Relaxed structures from a DFT study of the reaction Si2H6(g) + H* → SiH3* + SiH4(g) (exchange with a surface group; the molecule's Si atom gives one of its own H atoms to the leaving group, and takes the surface's) at a surface Si atom on H-covered Si(001)-2×1, with one P atom just under the site

They can include metastable forms and reference structures, such as a clean host or a free molecule. Learned potentials proposed many of the starting structures, and made any amorphous part.

A slab (H54PSi113, net moment 1 μB), relaxed in r2SCAN+rVV10 with the first 64 atoms held:
168
Lattice="15.3748 0 0 0 15.3748 0 0 0 27.5" pbc="T T F"
H 1.922 0.789 6
H 5.766 0.789 6
H 9.609 0.789 6
H 13.453 0.789 6
H 1.922 3.055 6
H 5.766 3.055 6
H 9.609 3.055 6
H 13.453 3.055 6
H 1.922 4.633 6
H 5.766 4.633 6
H 9.609 4.633 6
H 13.453 4.633 6
H 1.922 6.899 6
H 5.766 6.899 6
H 9.609 6.899 6
H 13.453 6.899 6
H 1.922 8.476 6
H 5.766 8.476 6
H 9.609 8.476 6
H 13.453 8.476 6
H 1.922 10.742 6
H 5.766 10.742 6
H 9.609 10.742 6
H 13.453 10.742 6
H 1.922 12.32 6
H 5.766 12.32 6
H 9.609 12.32 6
H 13.453 12.32 6
H 1.922 14.586 6
H 5.766 14.586 6
H 9.609 14.586 6
H 13.453 14.586 6
Si 1.922 1.922 6.968
Si 5.766 1.922 6.968
Si 9.609 1.922 6.968
Si 13.453 1.922 6.968
Si 1.922 5.766 6.968
Si 5.766 5.766 6.968
Si 9.609 5.766 6.968
Si 13.453 5.766 6.968
Si 1.922 9.609 6.968
Si 5.766 9.609 6.968
Si 9.609 9.609 6.968
Si 13.453 9.609 6.968
Si 1.922 13.453 6.968
Si 5.766 13.453 6.968
Si 9.609 13.453 6.968
Si 13.453 13.453 6.968
Si 0 1.922 8.327
Si 3.844 1.922 8.327
Si 7.687 1.922 8.327
Si 11.531 1.922 8.327
Si 0 5.766 8.327
Si 3.844 5.766 8.327
Si 7.687 5.766 8.327
Si 11.531 5.766 8.327
Si 0 9.609 8.327
Si 3.844 9.609 8.327
Si 7.687 9.609 8.327
Si 11.531 9.609 8.327
Si 0 13.453 8.327
Si 3.844 13.453 8.327
Si 7.687 13.453 8.327
Si 11.531 13.453 8.327
Si 3.873 -0.001 9.683
Si 7.654 -0.001 9.682
Si 11.562 -0.001 9.684
Si 15.338 0 9.684
Si 3.878 3.846 9.684
Si 7.657 3.843 9.674
Si 11.564 3.846 9.683
Si 15.348 3.844 9.682
Si 3.877 7.685 9.686
Si 7.658 7.689 9.675
Si 11.563 7.684 9.685
Si 15.347 7.686 9.683
Si 3.875 11.532 9.683
Si 7.654 11.532 9.683
Si 11.561 11.533 9.682
Si 15.339 11.532 9.683
Si 1.928 3.841 10.959
Si 9.602 3.82 10.953
Si 1.927 7.689 10.961
Si 9.601 7.711 10.957
Si 1.92 11.534 10.954
Si 9.606 11.545 10.955
Si 1.918 15.373 10.955
Si 9.607 15.362 10.955
Si 5.779 3.83 11.118
Si 13.456 3.836 11.115
Si 5.779 7.703 11.119
Si 13.455 7.691 11.118
Si 5.763 11.539 11.121
Si 13.449 11.537 11.121
Si 5.763 15.364 11.117
Si 13.449 15.373 11.126
Si 9.642 5.763 12.219
Si 1.919 1.918 12.27
Si 9.607 1.905 12.254
Si 1.955 5.764 12.272
Si 1.919 9.615 12.269
Si 9.605 9.628 12.256
Si 1.918 13.453 12.271
Si 9.605 13.454 12.272
Si 5.756 1.909 12.512
Si 13.447 1.922 12.525
Si 5.782 5.767 12.49
Si 13.469 5.76 12.497
Si 5.757 9.619 12.521
Si 13.446 9.614 12.515
Si 5.767 13.452 12.527
Si 13.444 13.454 12.527
Si 7.79 1.908 13.73
P 7.846 5.763 13.655
Si 11.437 5.759 13.741
Si 7.792 9.626 13.741
Si 11.411 9.623 13.746
Si 0.107 1.921 13.764
Si 3.732 1.915 13.76
Si 11.406 1.915 13.754
Si 0.122 5.759 13.752
Si 3.769 5.764 13.799
Si 0.1 9.616 13.755
Si 3.729 9.619 13.765
Si 0.103 13.454 13.763
Si 3.733 13.452 13.762
Si 7.797 13.453 13.765
Si 11.413 13.454 13.767
Si 8.442 7.673 14.837
Si 10.794 3.846 14.936
Si 8.404 3.855 14.857
Si 10.823 7.686 14.921
Si 0.716 -0.001 14.982
Si 8.404 0.008 14.972
Si 10.803 0.002 14.975
Si 0.725 3.842 14.979
Si 3.135 3.831 14.989
Si 0.699 7.688 14.963
Si 3.1 7.698 14.97
Si 0.712 11.532 14.982
Si 3.12 11.536 14.987
Si 8.407 11.528 14.977
Si 10.806 11.531 14.975
Si 3.124 15.371 14.982
H 7.773 4.072 16.191
H 7.865 7.441 16.193
H 5.801 9.336 16.231
H 5.701 5.933 16.311
H 11.285 7.659 16.341
H 0.182 0.002 16.377
H 3.66 0.002 16.376
H 7.853 0.021 16.36
H 11.345 0.015 16.366
H 3.661 3.817 16.386
H 0.193 3.853 16.374
H 11.266 3.873 16.352
H 0.178 7.679 16.363
H 3.57 7.713 16.388
H 0.176 11.526 16.375
H 3.654 11.534 16.381
H 7.859 11.523 16.366
H 11.35 11.517 16.365
Si 5.882 8.838 17.632
Si 5.734 6.495 17.689
H 7.175 9.293 18.206
H 6.91 5.914 18.39
H 4.501 6.057 18.394
H 4.773 9.455 18.406

A slab (H54PSi113, net moment 1 μB), relaxed in r2SCAN+rVV10 with the first 64 atoms held:
168
Lattice="15.3748 0 0 0 15.3748 0 0 0 27.5" pbc="T T F"
H 1.922 0.789 6
H 5.766 0.789 6
H 9.609 0.789 6
H 13.453 0.789 6
H 1.922 3.055 6
H 5.766 3.055 6
H 9.609 3.055 6
H 13.453 3.055 6
H 1.922 4.633 6
H 5.766 4.633 6
H 9.609 4.633 6
H 13.453 4.633 6
H 1.922 6.899 6
H 5.766 6.899 6
H 9.609 6.899 6
H 13.453 6.899 6
H 1.922 8.476 6
H 5.766 8.476 6
H 9.609 8.476 6
H 13.453 8.476 6
H 1.922 10.742 6
H 5.766 10.742 6
H 9.609 10.742 6
H 13.453 10.742 6
H 1.922 12.32 6
H 5.766 12.32 6
H 9.609 12.32 6
H 13.453 12.32 6
H 1.922 14.586 6
H 5.766 14.586 6
H 9.609 14.586 6
H 13.453 14.586 6
Si 1.922 1.922 6.968
Si 5.766 1.922 6.968
Si 9.609 1.922 6.968
Si 13.453 1.922 6.968
Si 1.922 5.766 6.968
Si 5.766 5.766 6.968
Si 9.609 5.766 6.968
Si 13.453 5.766 6.968
Si 1.922 9.609 6.968
Si 5.766 9.609 6.968
Si 9.609 9.609 6.968
Si 13.453 9.609 6.968
Si 1.922 13.453 6.968
Si 5.766 13.453 6.968
Si 9.609 13.453 6.968
Si 13.453 13.453 6.968
Si 0 1.922 8.327
Si 3.844 1.922 8.327
Si 7.687 1.922 8.327
Si 11.531 1.922 8.327
Si 0 5.766 8.327
Si 3.844 5.766 8.327
Si 7.687 5.766 8.327
Si 11.531 5.766 8.327
Si 0 9.609 8.327
Si 3.844 9.609 8.327
Si 7.687 9.609 8.327
Si 11.531 9.609 8.327
Si 0 13.453 8.327
Si 3.844 13.453 8.327
Si 7.687 13.453 8.327
Si 11.531 13.453 8.327
Si 3.873 -0.001 9.682
Si 11.562 -0.001 9.683
Si 15.338 0 9.684
Si 3.878 3.846 9.684
Si 7.658 3.842 9.674
Si 11.564 3.846 9.683
Si 15.347 3.844 9.683
Si 3.877 7.685 9.685
Si 7.658 7.689 9.675
Si 11.563 7.685 9.685
Si 15.346 7.687 9.683
Si 3.875 11.532 9.682
Si 7.654 11.532 9.683
Si 11.561 11.533 9.683
Si 15.339 11.532 9.683
Si 7.654 15.373 9.682
Si 1.928 3.842 10.959
Si 9.602 3.821 10.953
Si 1.927 7.689 10.961
Si 9.601 7.71 10.957
Si 1.92 11.533 10.954
Si 9.607 11.545 10.955
Si 1.918 15.373 10.955
Si 9.608 15.362 10.955
Si 5.779 3.83 11.117
Si 13.456 3.837 11.115
Si 5.779 7.703 11.118
Si 13.455 7.691 11.118
Si 5.763 11.539 11.12
Si 13.45 11.537 11.121
Si 5.762 15.364 11.117
Si 13.449 15.373 11.126
Si 9.642 5.764 12.221
Si 1.919 1.918 12.269
Si 9.607 1.905 12.254
Si 1.955 5.764 12.272
Si 1.919 9.614 12.27
Si 9.605 9.628 12.256
Si 1.919 13.453 12.271
Si 9.605 13.454 12.271
Si 5.757 1.909 12.512
Si 13.447 1.923 12.525
Si 5.781 5.766 12.487
Si 13.468 5.761 12.498
Si 5.757 9.62 12.52
Si 13.446 9.614 12.516
Si 5.767 13.452 12.527
Si 13.444 13.454 12.527
Si 7.79 1.908 13.729
P 7.844 5.763 13.654
Si 11.437 5.76 13.744
Si 7.792 9.627 13.74
Si 11.411 9.623 13.746
Si 0.107 1.921 13.764
Si 3.732 1.915 13.759
Si 11.405 1.916 13.754
Si 0.122 5.759 13.753
Si 3.77 5.763 13.796
Si 0.101 9.615 13.756
Si 3.73 9.618 13.765
Si 0.104 13.454 13.761
Si 3.732 13.451 13.762
Si 7.797 13.454 13.765
Si 11.413 13.455 13.766
Si 8.44 7.675 14.837
Si 10.792 3.846 14.937
Si 8.403 3.855 14.856
Si 10.821 7.687 14.925
Si 0.715 -0.001 14.981
Si 8.403 0.008 14.972
Si 10.803 0.003 14.975
Si 0.726 3.842 14.979
Si 3.135 3.832 14.988
Si 0.703 7.688 14.965
Si 3.105 7.697 14.971
Si 0.711 11.533 14.98
Si 3.119 11.535 14.987
Si 8.407 11.529 14.976
Si 10.806 11.531 14.974
Si 3.124 15.371 14.982
H 7.771 4.072 16.189
H 7.86 7.438 16.192
H 11.283 7.661 16.345
H 5.791 9.348 16.26
H 0.181 0.001 16.376
H 3.66 0.002 16.375
H 7.853 0.02 16.36
H 11.345 0.015 16.366
H 3.662 3.819 16.385
H 0.195 3.851 16.375
H 11.262 3.873 16.354
H 5.717 5.933 16.377
H 0.183 7.68 16.365
H 3.578 7.715 16.388
H 0.17 11.529 16.372
H 3.653 11.532 16.381
H 7.859 11.525 16.365
H 11.35 11.518 16.364
Si 5.746 6.515 17.746
Si 5.902 8.857 17.66
H 7.211 9.308 18.201
H 6.919 5.948 18.462
H 4.509 6.089 18.451
H 4.819 9.482 18.462

A slab (H54PSi113, net moment 1 μB), relaxed in r2SCAN+rVV10 with the first 64 atoms held:
168
Lattice="15.3748 0 0 0 15.3748 0 0 0 27.5" pbc="T T F"
H 1.922 0.789 6
H 5.766 0.789 6
H 9.609 0.789 6
H 13.453 0.789 6
H 1.922 3.055 6
H 5.766 3.055 6
H 9.609 3.055 6
H 13.453 3.055 6
H 1.922 4.633 6
H 5.766 4.633 6
H 9.609 4.633 6
H 13.453 4.633 6
H 1.922 6.899 6
H 5.766 6.899 6
H 9.609 6.899 6
H 13.453 6.899 6
H 1.922 8.476 6
H 5.766 8.476 6
H 9.609 8.476 6
H 13.453 8.476 6
H 1.922 10.742 6
H 5.766 10.742 6
H 9.609 10.742 6
H 13.453 10.742 6
H 1.922 12.32 6
H 5.766 12.32 6
H 9.609 12.32 6
H 13.453 12.32 6
H 1.922 14.586 6
H 5.766 14.586 6
H 9.609 14.586 6
H 13.453 14.586 6
Si 1.922 1.922 6.968
Si 5.766 1.922 6.968
Si 9.609 1.922 6.968
Si 13.453 1.922 6.968
Si 1.922 5.766 6.968
Si 5.766 5.766 6.968
Si 9.609 5.766 6.968
Si 13.453 5.766 6.968
Si 1.922 9.609 6.968
Si 5.766 9.609 6.968
Si 9.609 9.609 6.968
Si 13.453 9.609 6.968
Si 1.922 13.453 6.968
Si 5.766 13.453 6.968
Si 9.609 13.453 6.968
Si 13.453 13.453 6.968
Si 0 1.922 8.327
Si 3.844 1.922 8.327
Si 7.687 1.922 8.327
Si 11.531 1.922 8.327
Si 0 5.766 8.327
Si 3.844 5.766 8.327
Si 7.687 5.766 8.327
Si 11.531 5.766 8.327
Si 0 9.609 8.327
Si 3.844 9.609 8.327
Si 7.687 9.609 8.327
Si 11.531 9.609 8.327
Si 0 13.453 8.327
Si 3.844 13.453 8.327
Si 7.687 13.453 8.327
Si 11.531 13.453 8.327
Si 3.872 -0.001 9.682
Si 7.655 -0.001 9.682
Si 11.562 -0.001 9.684
Si 15.336 0 9.685
Si 3.876 3.846 9.683
Si 7.658 3.842 9.672
Si 11.567 3.846 9.684
Si 15.347 3.844 9.684
Si 3.876 7.685 9.684
Si 7.659 7.689 9.673
Si 11.565 7.685 9.685
Si 15.345 7.687 9.684
Si 3.873 11.532 9.682
Si 7.655 11.533 9.682
Si 11.562 11.532 9.685
Si 15.337 11.531 9.686
Si 9.603 3.817 10.949
Si 1.928 3.842 10.96
Si 1.927 7.689 10.959
Si 9.602 7.713 10.954
Si 1.919 11.532 10.955
Si 9.607 11.545 10.955
Si 1.918 15.373 10.955
Si 9.608 15.363 10.954
Si 13.448 -0.001 11.129
Si 5.779 3.825 11.112
Si 13.457 3.839 11.121
Si 5.78 7.706 11.114
Si 13.455 7.692 11.123
Si 5.763 11.541 11.115
Si 13.448 11.532 11.129
Si 5.762 15.365 11.114
Si 9.647 5.763 12.208
Si 1.918 1.918 12.269
Si 9.606 1.905 12.254
Si 1.956 5.765 12.271
Si 1.918 9.612 12.27
Si 9.604 9.629 12.257
Si 1.917 13.453 12.271
Si 9.605 13.454 12.269
Si 5.756 1.908 12.509
Si 13.446 1.924 12.529
Si 5.783 5.764 12.477
Si 13.471 5.764 12.507
Si 5.756 9.624 12.511
Si 13.445 9.608 12.531
Si 5.765 13.453 12.521
Si 13.443 13.453 12.53
P 7.847 5.763 13.632
Si 7.787 1.908 13.727
Si 11.429 5.761 13.742
Si 7.786 9.628 13.733
Si 0.108 1.922 13.766
Si 3.734 1.914 13.757
Si 11.402 1.916 13.757
Si 0.132 5.765 13.763
Si 3.775 5.765 13.787
Si 0.108 9.609 13.766
Si 3.733 9.617 13.758
Si 11.401 9.619 13.76
Si 0.104 13.453 13.764
Si 3.733 13.452 13.759
Si 7.795 13.455 13.758
Si 11.409 13.452 13.767
Si 8.392 3.863 14.848
Si 8.395 7.664 14.84
Si 10.785 3.849 14.938
Si 10.789 7.676 14.926
Si 0.718 -0.001 14.982
Si 8.4 0.007 14.968
Si 10.799 0.001 14.974
Si 0.733 3.843 14.981
Si 3.143 3.834 14.983
Si 0.733 7.688 14.981
Si 3.143 7.696 14.983
Si 0.717 11.532 14.983
Si 3.126 11.534 14.981
Si 8.395 11.533 14.974
Si 10.795 11.534 14.981
Si 3.126 15.371 14.98
H 7.742 4.088 16.172
H 7.74 7.429 16.16
H 11.279 7.643 16.337
H 0.185 0.001 16.378
H 3.664 0.001 16.373
H 7.847 0.019 16.355
H 11.339 0.013 16.366
H 3.677 3.827 16.378
H 0.206 3.851 16.378
H 11.255 3.876 16.354
H 0.205 7.678 16.378
H 3.677 7.704 16.378
H 0.185 11.529 16.378
H 3.665 11.529 16.374
H 7.831 11.535 16.355
H 11.338 11.528 16.372
H 9.464 9.499 17.235
H 9.467 5.904 17.768
Si 9.003 8.965 18.544
H 7.518 8.969 18.553
Si 9.832 6.806 18.892
H 11.311 6.831 19.019
H 9.489 9.874 19.614
H 9.259 6.248 20.144

A slab (H50PSi112, net moment 1 μB), relaxed in r2SCAN+rVV10 with the first 64 atoms held:
163
Lattice="15.3748 0 0 0 15.3748 0 0 0 27.5" pbc="T T F"
H 1.922 0.789 6
H 5.766 0.789 6
H 9.609 0.789 6
H 13.453 0.789 6
H 1.922 3.055 6
H 5.766 3.055 6
H 9.609 3.055 6
H 13.453 3.055 6
H 1.922 4.633 6
H 5.766 4.633 6
H 9.609 4.633 6
H 13.453 4.633 6
H 1.922 6.899 6
H 5.766 6.899 6
H 9.609 6.899 6
H 13.453 6.899 6
H 1.922 8.476 6
H 5.766 8.476 6
H 9.609 8.476 6
H 13.453 8.476 6
H 1.922 10.742 6
H 5.766 10.742 6
H 9.609 10.742 6
H 13.453 10.742 6
H 1.922 12.32 6
H 5.766 12.32 6
H 9.609 12.32 6
H 13.453 12.32 6
H 1.922 14.586 6
H 5.766 14.586 6
H 9.609 14.586 6
H 13.453 14.586 6
Si 1.922 1.922 6.968
Si 5.766 1.922 6.968
Si 9.609 1.922 6.968
Si 13.453 1.922 6.968
Si 1.922 5.766 6.968
Si 5.766 5.766 6.968
Si 9.609 5.766 6.968
Si 13.453 5.766 6.968
Si 1.922 9.609 6.968
Si 5.766 9.609 6.968
Si 9.609 9.609 6.968
Si 13.453 9.609 6.968
Si 1.922 13.453 6.968
Si 5.766 13.453 6.968
Si 9.609 13.453 6.968
Si 13.453 13.453 6.968
Si 0 1.922 8.327
Si 3.844 1.922 8.327
Si 7.687 1.922 8.327
Si 11.531 1.922 8.327
Si 0 5.766 8.327
Si 3.844 5.766 8.327
Si 7.687 5.766 8.327
Si 11.531 5.766 8.327
Si 0 9.609 8.327
Si 3.844 9.609 8.327
Si 7.687 9.609 8.327
Si 11.531 9.609 8.327
Si 0 13.453 8.327
Si 3.844 13.453 8.327
Si 7.687 13.453 8.327
Si 11.531 13.453 8.327
Si 11.562 -0.001 9.684
Si 15.336 0 9.685
Si 3.877 3.846 9.683
Si 7.659 3.842 9.673
Si 11.567 3.846 9.683
Si 15.346 3.845 9.685
Si 3.876 7.685 9.684
Si 7.659 7.689 9.673
Si 11.566 7.684 9.684
Si 15.346 7.686 9.684
Si 3.873 11.533 9.681
Si 7.654 11.533 9.682
Si 11.563 11.533 9.683
Si 15.337 11.531 9.685
Si 3.871 15.373 9.682
Si 7.655 15.373 9.682
Si 1.917 -0.001 10.955
Si 1.928 3.843 10.961
Si 9.604 3.82 10.951
Si 1.927 7.689 10.96
Si 9.603 7.71 10.952
Si 1.919 11.533 10.955
Si 9.607 11.545 10.954
Si 9.607 15.361 10.956
Si 5.779 3.828 11.113
Si 13.455 3.842 11.123
Si 5.778 7.702 11.113
Si 13.455 7.69 11.122
Si 5.763 11.542 11.115
Si 13.448 11.533 11.128
Si 5.761 15.363 11.115
Si 13.448 15.373 11.129
Si 9.647 5.764 12.216
Si 1.919 1.919 12.27
Si 9.607 1.905 12.253
Si 1.957 5.766 12.274
Si 1.918 9.613 12.269
Si 9.607 9.627 12.251
Si 1.917 13.453 12.271
Si 9.603 13.452 12.273
Si 5.755 1.908 12.508
Si 13.446 1.924 12.529
Si 5.783 5.765 12.48
Si 13.467 5.766 12.511
Si 5.756 9.622 12.51
Si 13.444 9.608 12.527
Si 5.766 13.452 12.524
Si 13.443 13.453 12.53
P 7.846 5.762 13.636
Si 7.787 1.904 13.725
Si 7.791 9.619 13.724
Si 0.109 1.923 13.767
Si 3.734 1.916 13.758
Si 11.403 1.916 13.757
Si 0.129 5.765 13.762
Si 3.776 5.768 13.794
Si 11.426 5.766 13.755
Si 0.106 9.611 13.764
Si 3.733 9.617 13.758
Si 11.4 9.616 13.756
Si 7.793 13.45 13.766
Si 0.104 13.453 13.764
Si 3.733 13.453 13.76
Si 11.41 13.452 13.77
Si 8.395 3.857 14.844
Si 10.784 3.846 14.939
Si 8.382 7.668 14.87
Si 10.776 7.688 14.938
Si 0.717 -0.001 14.983
Si 8.4 0.006 14.971
Si 10.799 0.002 14.976
Si 0.733 3.844 14.982
Si 3.144 3.835 14.986
Si 0.726 7.689 14.978
Si 3.135 7.7 14.986
Si 0.716 11.532 14.982
Si 3.124 11.535 14.981
Si 8.397 11.518 14.972
Si 10.796 11.528 14.977
Si 3.125 15.372 14.981
H 7.749 4.082 16.17
H 0.185 0.001 16.378
H 3.663 0.002 16.374
H 7.848 0.022 16.359
H 11.339 0.014 16.368
H 3.676 3.825 16.381
H 0.204 3.852 16.379
H 11.249 3.872 16.358
H 0.199 7.681 16.375
H 3.651 7.717 16.386
H 11.246 7.66 16.355
H 0.184 11.529 16.377
H 3.663 11.529 16.374
H 7.843 11.506 16.359
H 11.337 11.516 16.369
H 6.051 6.565 16.687
Si 7.314 7.315 16.926
H 6.991 8.621 17.556
H 8.167 6.525 17.85
